Relaxed surfaces of N21Ti24Ge5 (P3m1)

Miller indices refer to the conventional cell with roughly a = 3.0 Å, c = 68.0 Å. A slab's termination, or an adsorbate's site, needn't be the most stable one. Unless it was free, the lattice is the bulk crystal's, which may come from another functional.

A (0001) slab (5 Ge, 21 N and 24 Ti atoms), relaxed in r2SCAN with the first 44 atoms held:
50
Lattice="3.0035 0 0 -1.5017 2.6011 0 0 0 80.1507" pbc="T T F"
Ti 0 0 11.724
N 1.502 0.867 12.961
Ti 0 1.734 14.201
N 0 0 15.399
Ti 1.502 0.867 16.598
N 0 1.734 17.836
Ti 0 0 19.074
N 1.502 0.867 20.277
Ti 0 1.734 21.428
Ge 0 0 23.441
Ge 0 0 25.872
Ti 1.502 0.867 27.884
N 0 1.734 29.035
Ti 0 0 30.239
N 1.502 0.867 31.476
Ti 0 1.734 32.716
N 0 0 33.914
Ti 1.502 0.867 35.109
N 0 1.734 36.352
Ti 0 0 37.589
N 1.502 0.867 38.794
Ti 0 1.734 39.936
Ge 0 0 42.025
Ti 0 1.734 44.11
N 1.502 0.867 45.253
Ti 0 0 46.462
N 0 1.734 47.696
Ti 1.502 0.867 48.934
N 0 0 50.137
Ti 0 1.734 51.341
N 1.502 0.867 52.571
Ti 0 0 53.802
N 0 1.734 55.008
Ti 1.502 0.867 56.214
N 0 0 57.444
Ti 0 1.734 58.673
N 1.502 0.867 59.88
Ti 0 0 61.085
N 0 1.734 62.317
Ti 1.502 0.867 63.547
N 0 0 64.75
Ti 0 1.734 65.955
N 1.502 0.867 67.191
Ti 0 0 68.424
Ge 0 0 7.12
Ti 1.502 0.867 9.382
N 0 1.734 10.504
N 0 1.734 69.647
Ti 1.502 0.867 70.768
Ge 0 0 73.031

A (0001) slab (5 Ge, 21 N and 24 Ti atoms), relaxed in r2SCAN with the first 44 atoms held:
50
Lattice="3.0035 0 0 -1.5017 2.6011 0 0 0 80.1523" pbc="T T F"
Ti 0 0 11.718
N 1.502 0.867 12.954
Ti 0 1.734 14.194
N 0 0 15.393
Ti 1.502 0.867 16.587
N 0 1.734 17.83
Ti 0 0 19.068
N 1.502 0.867 20.272
Ti 0 1.734 21.415
Ge 0 0 23.503
Ti 0 1.734 25.589
N 1.502 0.867 26.731
Ti 0 0 27.94
N 0 1.734 29.174
Ti 1.502 0.867 30.412
N 0 0 31.615
Ti 0 1.734 32.819
N 1.502 0.867 34.049
Ti 0 0 35.28
N 0 1.734 36.486
Ti 1.502 0.867 37.693
N 0 0 38.922
Ti 0 1.734 40.152
N 1.502 0.867 41.359
Ti 0 0 42.563
N 0 1.734 43.795
Ti 1.502 0.867 45.025
N 0 0 46.228
Ti 0 1.734 47.433
N 1.502 0.867 48.669
Ti 0 0 49.902
N 0 1.734 51.109
Ti 1.502 0.867 52.265
Ge 0 0 54.279
Ge 0 0 56.711
Ti 1.502 0.867 58.728
N 0 1.734 59.884
Ti 0 0 61.085
N 1.502 0.867 62.322
Ti 0 1.734 63.562
N 0 0 64.76
Ti 1.502 0.867 65.959
N 0 1.734 67.197
Ti 0 0 68.436
Ge 0 0 7.115
Ti 1.502 0.867 9.377
N 0 1.734 10.498
N 1.502 0.867 69.655
Ti 0 1.734 70.776
Ge 0 0 73.038
